Relaxed crystal structures

K3Ag3Sb2 (I-43m), relaxed in r2SCAN:
{"group": "I-43m", "cell": {"a": 9.988}, "sites": [["K", "12d", 0.25, 0.5, 0], ["Ag", "12e", 0.2139, 0, 0], ["Sb", "8c", 0.1945, 0.1945, 0.1945]]}
